Relaxed point defects in Ca3SnO (Pm-3m)

Each is one defect in a periodic cell, named by the atoms that it adds and removes. Nearby atoms may have rearranged, and its site needn't be the most stable one. Unless it was free, the lattice is the bulk crystal's, which may come from another functional.

Ge in place of one O atom (Ca30GeO9Sn10, charge -2), relaxed in r2SCAN:
50
Lattice="9.6338 0 -4.8169 4.8169 0 9.6338 0 -9.6338 4.8169" pbc="T T T"
Ca 9.627 -2.436 -2.413
Ca 7.199 -0.021 -2.405
Ca 7.208 -7.219 0.013
Sn 4.826 -4.81 -0.006
Sn 9.592 -4.782 -0.032
Ca 7.232 -2.403 -0.013
Sn 4.846 -0.046 -0.035
Sn 9.604 -0.027 0.023
Ca 4.807 -7.229 2.386
O 7.116 -7.224 2.415
Ca 9.451 -7.229 2.398
Ca 2.41 -4.82 2.374
Ca 7.206 -4.793 2.413
Ca 12.037 -4.629 2.409
O 2.43 -2.513 2.415
Ca 4.841 -2.433 2.411
O 7.229 -2.408 2.405
Ca 9.617 -2.382 2.4
O 12.028 -2.303 2.395
Ca 2.418 -0.187 2.402
Ca 7.251 -0.024 2.397
Ca 2.408 -7.23 4.628
Ca 7.229 -7.225 4.815
Sn 4.853 -4.789 4.789
Sn 9.611 -4.772 4.847
Ca 2.412 -2.408 4.814
Ca 7.226 -2.414 4.822
Ca 12.045 -2.383 4.817
Sn 4.865 -0.035 4.844
Sn 9.631 -0.007 4.818
Sn 14.424 -0.031 4.79
Ca 12.05 -7.221 5
Ge 2.411 -7.225 7.223
Ca 5.007 -7.221 7.231
O 7.342 -7.227 7.214
Ca 9.652 -7.222 7.242
Ca 7.258 -4.795 7.215
Ca 12.046 -4.788 7.249
Ca 4.832 -2.381 7.222
O 7.234 -2.413 7.241
Ca 9.638 -2.408 7.223
O 12.041 -2.403 7.202
Ca 7.228 -0.028 7.196
Ca 12.049 -9.63 7.254
O 12.053 -7.209 7.334
Ca 7.253 -7.231 9.616
Ca 7.229 -2.434 9.626
Sn 4.851 -4.786 9.656
O 7.223 -7.241 11.927
Ca 4.821 -7.225 12.04

Ge in place of one O atom (Ca30GeO9Sn10, charge +2), loosely relaxed in r2SCAN:
50
Lattice="9.6338 0 -4.8169 4.8169 0 9.6338 0 -9.6338 4.8169" pbc="T T T"
O 7.222 -2.388 -2.407
Ca 9.617 -2.434 -2.396
Ca 7.195 -0.006 -2.397
Sn 9.594 -4.768 -0.029
Ca 7.216 -2.396 -0.013
Sn 4.838 -0.004 -0.021
Ca 4.815 -7.227 2.368
O 7.118 -7.204 2.41
Ca 9.381 -7.136 2.386
Ca 2.405 -4.832 2.363
Ca 7.192 -4.778 2.404
Ca 11.982 -4.58 2.4
O 2.417 -2.524 2.4
Ca 4.846 -2.454 2.41
O 7.234 -2.401 2.407
Ca 9.616 -2.371 2.417
O 12.05 -2.3 2.425
Ca 2.499 -0.255 2.422
Ca 7.25 -0.029 2.424
Ca 2.439 -7.219 4.587
Sn 9.674 -9.587 4.777
Ca 7.221 -7.224 4.82
Sn 9.631 -4.803 4.84
Ca 2.41 -2.411 4.819
Ca 7.244 -2.411 4.832
Ca 12.023 -2.374 4.844
Sn 9.655 -0.008 4.813
Sn 0.073 -9.626 4.885
Sn 4.801 -4.838 4.852
Sn 4.863 -0.035 4.859
Ca 12.049 -7.214 5.057
Ge 2.388 -7.243 7.234
O 7.328 -7.242 7.224
Ca 7.264 -4.806 7.209
Ca 4.845 -2.377 7.209
O 7.242 -2.425 7.226
Ca 9.638 -2.409 7.227
Ca 7.259 -0.035 7.182
Ca 12.052 -9.621 7.271
Ca 5.055 -7.283 7.252
Ca 9.639 -7.214 7.263
O 12.063 -7.208 7.326
Ca 12.023 -4.78 7.275
Ca 7.259 -7.247 9.634
Ca 12 -7.195 9.635
Sn 4.761 -4.806 9.574
Sn 9.62 -4.81 9.633
Ca 7.256 -2.448 9.608
O 7.216 -7.244 11.948
Ca 4.824 -7.225 12.054

Ge in place of one O atom (Ca30GeO9Sn10, charge +4), relaxed in r2SCAN:
50
Lattice="9.6338 0 -4.8169 4.8169 0 9.6338 0 -9.6338 4.8169" pbc="T T T"
Ca 9.615 -2.467 -2.408
O 7.232 -2.413 -2.381
Ca 7.173 -0.026 -2.388
Sn 4.823 -4.8 -0.002
Ca 7.203 -2.405 0.016
Sn 9.629 -0.004 -0.014
Sn 9.707 -4.873 0.051
Ca 4.829 -7.229 2.33
Ca 2.424 -4.826 2.333
O 7.132 -7.229 2.414
Ca 9.374 -7.242 2.447
Ca 7.195 -4.799 2.403
Ca 12.05 -4.545 2.443
O 2.4 -2.524 2.384
Ca 4.832 -2.451 2.399
O 7.228 -2.412 2.407
Ca 9.628 -2.366 2.425
O 12.063 -2.29 2.436
Ca 2.402 -0.271 2.414
Ca 7.26 -0.021 2.415
Ca 2.469 -7.24 4.516
Sn 4.784 -9.599 4.825
Ca 7.22 -7.227 4.82
Sn 4.806 -4.829 4.845
Sn 9.648 -4.839 4.815
Ca 2.409 -2.415 4.82
Ca 7.254 -2.416 4.8
Sn 9.644 -0.015 4.818
Sn 0.078 -9.629 4.874
Ca 12.013 -2.363 4.857
Ca 11.987 -7.212 5.065
Ca 7.265 -0.021 7.143
Ge 2.407 -7.224 7.173
Ca 5.082 -7.209 7.22
O 7.327 -7.222 7.216
Ca 7.286 -4.786 7.203
O 7.234 -2.401 7.194
Ca 9.639 -2.41 7.222
Ca 4.849 -2.347 7.218
Ca 12.032 -9.62 7.275
Ca 9.636 -7.221 7.288
O 12.06 -7.208 7.322
Ca 12.008 -4.798 7.281
Sn 4.767 -9.601 9.59
Ca 7.275 -7.229 9.61
Ca 12.014 -7.222 9.641
Sn 4.758 -4.802 9.584
Ca 7.262 -2.439 9.59
O 7.22 -7.241 11.909
Ca 4.82 -7.227 12.023

Ge in place of one O atom (Ca30GeO9Sn10, charge +1, atomic moments summing to 0.5 μB), relaxed in r2SCAN:
50
Lattice="9.6338 0 -4.8169 4.8169 0 9.6338 0 -9.6338 4.8169" pbc="T T T"
O 7.222 -2.393 -2.405
Ca 9.622 -2.434 -2.403
Ca 7.196 -0.013 -2.397
Ca 7.2 -7.212 0.009
Sn 9.608 -4.783 -0.018
Ca 7.225 -2.403 -0.004
Sn 0.035 -0.01 0.023
Sn 4.828 -0.009 -0.013
Ca 4.818 -7.23 2.376
O 7.126 -7.215 2.414
Ca 9.401 -7.195 2.393
Ca 2.412 -4.828 2.367
Ca 7.199 -4.783 2.407
Ca 12.016 -4.577 2.414
O 2.417 -2.519 2.406
Ca 4.847 -2.451 2.411
O 7.234 -2.407 2.411
Ca 9.62 -2.367 2.408
O 12.05 -2.3 2.416
Ca 2.447 -0.243 2.403
Ca 7.263 -0.031 2.411
Ca 2.425 -7.225 4.578
Sn 9.639 -9.625 4.813
Ca 7.23 -7.224 4.819
Sn 4.826 -4.821 4.822
Sn 9.634 -4.809 4.837
Ca 2.415 -2.409 4.82
Ca 7.237 -2.415 4.826
Ca 12.037 -2.367 4.845
Sn 4.849 -0.026 4.831
Sn 9.639 -0.009 4.82
Ca 12.039 -7.221 5.055
Ca 5.069 -7.25 7.242
Ge 2.415 -7.223 7.225
O 7.344 -7.234 7.221
Ca 7.265 -4.804 7.212
Ca 4.845 -2.381 7.219
O 7.246 -2.425 7.227
Ca 9.642 -2.407 7.228
Ca 7.25 -0.035 7.18
Ca 12.056 -9.624 7.275
Ca 9.652 -7.222 7.263
O 12.063 -7.21 7.33
Ca 12.033 -4.783 7.272
Ca 7.268 -7.24 9.626
Sn 4.8 -4.806 9.614
Sn 9.633 -4.811 9.627
Ca 7.243 -2.447 9.611
O 7.222 -7.242 11.936
Ca 4.826 -7.224 12.047

Ge in place of one O atom (Ca30GeO9Sn10, charge +3, atomic moments summing to 0.5 μB), relaxed in r2SCAN:
50
Lattice="9.6338 0 -4.8169 4.8169 0 9.6338 0 -9.6338 4.8169" pbc="T T T"
Ca 9.622 -2.459 -2.39
O 7.235 -2.401 -2.394
Ca 7.199 -0.02 -2.385
Ca 7.212 -7.209 0.012
Sn 4.82 -4.803 0
Sn 9.657 -4.831 0.012
Ca 7.226 -2.401 0.003
Sn 0.077 -0.011 0.056
Ca 4.837 -7.229 2.349
O 7.146 -7.218 2.415
Ca 9.4 -7.213 2.417
Ca 2.426 -4.831 2.355
Ca 7.22 -4.79 2.401
Ca 12.033 -4.547 2.417
O 2.415 -2.524 2.39
Ca 4.847 -2.449 2.401
O 7.241 -2.405 2.405
Ca 9.634 -2.362 2.414
O 12.066 -2.288 2.423
Ca 2.444 -0.266 2.401
Ca 7.264 -0.022 2.412
Ca 2.468 -7.231 4.548
Sn 4.819 -9.62 4.809
Sn 9.66 -9.625 4.798
Ca 7.245 -7.222 4.816
Sn 4.824 -4.826 4.833
Sn 9.661 -4.82 4.826
Ca 2.423 -2.407 4.816
Ca 7.255 -2.414 4.807
Sn 9.66 -0.013 4.819
Ca 12.031 -2.367 4.85
Ca 12.008 -7.212 5.082
Ge 2.423 -7.221 7.227
Ca 5.082 -7.23 7.218
O 7.334 -7.228 7.217
Ca 7.284 -4.79 7.199
Ca 4.858 -2.355 7.204
O 7.246 -2.411 7.205
Ca 9.649 -2.406 7.225
Ca 7.271 -0.027 7.16
Ca 12.05 -9.615 7.28
Ca 9.642 -7.218 7.284
O 12.068 -7.203 7.336
Ca 12.027 -4.784 7.288
Sn 4.826 -9.613 9.625
Ca 7.272 -7.236 9.618
Sn 4.766 -4.802 9.573
Ca 7.263 -2.447 9.595
O 7.228 -7.243 11.927
Ca 4.831 -7.22 12.043

Ge in place of one O atom (Ca60GeO19Sn20, atomic moments summing to 1 μB), relaxed in r2SCAN:
100
Lattice="4.8169 9.6338 9.6338 9.6338 -4.8169 9.6338 4.8169 9.6338 -9.6338" pbc="T T T"
Ca 7.23 7.179 -4.793
Ca 7.224 12.041 -4.596
Ca 7.225 4.817 -2.398
Ca 4.817 7.225 -2.408
O 7.229 7.221 -2.402
Ca 9.636 7.223 -2.416
Ca 7.228 9.615 -2.367
Ca 9.651 12.039 -2.368
O 7.225 12.042 -2.301
Ca 2.41 2.408 -0.222
Sn 4.834 4.834 -0.016
Sn 9.634 4.817 -0.006
Ca 7.222 7.221 -0.002
Ca 12.004 7.228 -0.02
Sn 9.627 9.632 0.005
Ca 7.226 12.041 0.024
Sn 9.633 14.444 0.003
Ca 2.421 -0.238 2.409
Ge 2.408 2.409 2.408
Ca 5.031 2.393 2.408
O 7.331 2.407 2.408
Ca 9.657 2.396 2.408
O 12.046 2.4 2.408
Ca 7.261 4.83 2.407
Ca 12.007 4.804 2.408
O 7.222 7.233 2.408
Ca 9.611 7.238 2.408
O 11.938 7.226 2.408
Ca 14.237 7.241 2.405
Ca 4.833 7.267 2.408
Ca 7.234 9.636 2.407
Ca 12.003 9.652 2.408
O 7.226 12.042 2.408
Ca 9.632 12.048 2.408
O 12.032 12.038 2.408
Ca 12.028 14.424 2.408
O 12.047 16.74 2.408
Ca 9.617 16.817 2.408
Sn 4.843 -0.024 4.844
Sn 9.64 0.002 4.811
Ca 7.264 2.406 4.836
Ca 12.044 2.413 4.818
Sn 4.832 4.83 4.832
Sn 9.634 4.817 4.821
Sn 14.434 4.8 4.832
Ca 7.223 7.22 4.818
Ca 12.006 7.227 4.836
Sn 9.628 9.632 4.811
Sn 14.427 9.656 4.844
Ca 7.225 12.043 4.792
Ca 12.051 12.041 4.823
Sn 9.634 14.444 4.811
Sn 14.451 14.45 4.827
O 7.226 12.042 7.118
O 7.227 -2.416 7.226
Ca 9.616 -2.406 7.184
Ca 7.225 0 7.225
Ca 12.04 0.019 7.183
O 7.224 2.415 7.225
Ca 9.631 2.411 7.233
O 12.038 2.413 7.22
Ca 7.227 4.817 7.215
Ca 12.041 4.817 7.215
Ca 4.816 7.225 7.226
O 7.228 7.222 7.219
Ca 9.636 7.223 7.233
O 12.043 7.219 7.227
Ca 7.228 9.615 7.183
Ca 12.042 9.634 7.226
Ca 9.652 12.04 7.184
O 12.042 12.048 7.224
Ca 14.449 12.045 7.218
O 16.855 12.045 7.231
Ca 16.858 14.45 7.236
Ca 14.433 7.227 7.266
Ca 16.856 9.651 7.266
Sn 9.608 0.024 9.604
Ca 7.233 2.407 9.628
Ca 12.038 2.454 9.61
Sn 9.634 4.819 9.621
Sn 14.449 4.825 9.638
Ca 7.229 7.181 9.61
Ca 12.034 7.227 9.628
Sn 9.658 9.609 9.605
Sn 14.458 9.635 9.638
Ca 12.079 12.04 9.614
Ca 16.862 12.047 9.632
Sn 19.251 14.436 9.618
Ca 12.03 0.238 12.042
Ca 9.613 2.454 12.041
O 12.038 2.528 12.042
Ca 12.056 4.844 12.042
Ca 9.655 7.18 12.042
O 12.052 7.229 12.042
Ca 14.453 7.22 12.041
Ca 12.082 9.615 12.043
Ca 16.85 9.631 12.042
Sn 14.451 4.823 14.446
Ca 12.038 2.453 14.474
Ca 12.034 7.227 14.457

Ge in place of one O atom (Ca60GeO19Sn20, charge -1, atomic moments summing to 0.5 μB), relaxed in r2SCAN:
100
Lattice="4.8169 9.6338 9.6338 9.6338 -4.8169 9.6338 4.8169 9.6338 -9.6338" pbc="T T T"
Ca 7.225 7.189 -4.798
Ca 7.224 12.041 -4.627
Ca 7.224 4.822 -2.397
Ca 4.816 7.226 -2.408
O 7.235 7.228 -2.41
Ca 9.638 7.226 -2.421
Ca 7.227 9.62 -2.382
Ca 9.646 12.044 -2.383
O 7.224 12.042 -2.309
Ca 2.408 2.409 -0.189
Sn 9.633 4.817 -0.007
Sn 4.847 4.854 -0.033
Ca 7.224 7.223 -0.007
Ca 12.004 7.224 -0.02
Sn 9.622 9.635 0.005
Ca 7.225 12.042 0.018
Sn 9.629 14.44 0.005
Ca 2.405 -0.22 2.407
Ge 2.408 2.409 2.408
Ca 5.036 2.403 2.409
O 7.344 2.409 2.408
Ca 9.658 2.396 2.409
O 12.044 2.397 2.409
Ca 7.259 4.833 2.408
Ca 12.008 4.8 2.408
O 7.222 7.236 2.408
Ca 9.608 7.237 2.408
O 11.923 7.224 2.409
Ca 14.231 7.23 2.406
Ca 4.835 7.263 2.408
Ca 7.231 9.637 2.406
Ca 12.004 9.653 2.408
O 7.225 12.042 2.409
Ca 9.631 12.048 2.408
O 12.03 12.04 2.409
Ca 12.03 14.426 2.408
O 12.042 16.74 2.409
Ca 9.614 16.822 2.408
Sn 4.856 -0.031 4.849
Sn 9.642 -0.001 4.812
Ca 7.262 2.411 4.837
Ca 12.041 2.411 4.825
Sn 9.635 4.818 4.823
Sn 14.419 4.78 4.85
Ca 7.225 7.222 4.825
Ca 12.006 7.222 4.838
Sn 9.623 9.634 4.813
Sn 14.413 9.663 4.85
Ca 7.225 12.043 4.799
Ca 12.045 12.041 4.826
Sn 9.633 14.442 4.811
Sn 14.449 14.449 4.824
Sn 4.845 4.852 4.85
O 7.225 12.042 7.127
O 7.228 -2.419 7.228
Ca 9.62 -2.411 7.2
Ca 7.224 0 7.226
Ca 12.039 0.014 7.199
O 7.221 2.419 7.223
Ca 9.628 2.408 7.239
O 12.031 2.406 7.228
Ca 7.225 4.822 7.214
Ca 12.041 4.812 7.215
Ca 4.816 7.225 7.226
O 7.235 7.228 7.227
Ca 9.637 7.226 7.239
O 12.044 7.216 7.225
Ca 7.227 9.62 7.2
Ca 12.042 9.634 7.226
Ca 9.647 12.045 7.2
Ca 14.446 12.042 7.213
O 16.847 12.04 7.224
O 12.04 12.052 7.227
Ca 16.858 14.446 7.237
Ca 14.436 7.223 7.251
Ca 16.856 9.647 7.25
Sn 9.593 0.032 9.601
Ca 7.227 2.408 9.625
Ca 12.041 2.445 9.615
Sn 9.634 4.819 9.625
Sn 14.45 4.829 9.64
Ca 7.225 7.189 9.615
Ca 12.039 7.226 9.626
Sn 9.673 9.602 9.602
Sn 14.462 9.634 9.637
Ca 12.078 12.045 9.614
Ca 16.858 12.045 9.626
Sn 19.236 14.414 9.599
Ca 12.044 0.22 12.041
Ca 9.615 2.442 12.041
O 12.04 2.528 12.042
Ca 12.053 4.842 12.043
Ca 9.651 7.192 12.043
O 12.053 7.228 12.042
Ca 14.452 7.219 12.041
Ca 12.08 9.614 12.043
Ca 16.852 9.63 12.043
Sn 14.453 4.827 14.446
Ca 12.041 2.444 14.47
Ca 12.038 7.226 14.46
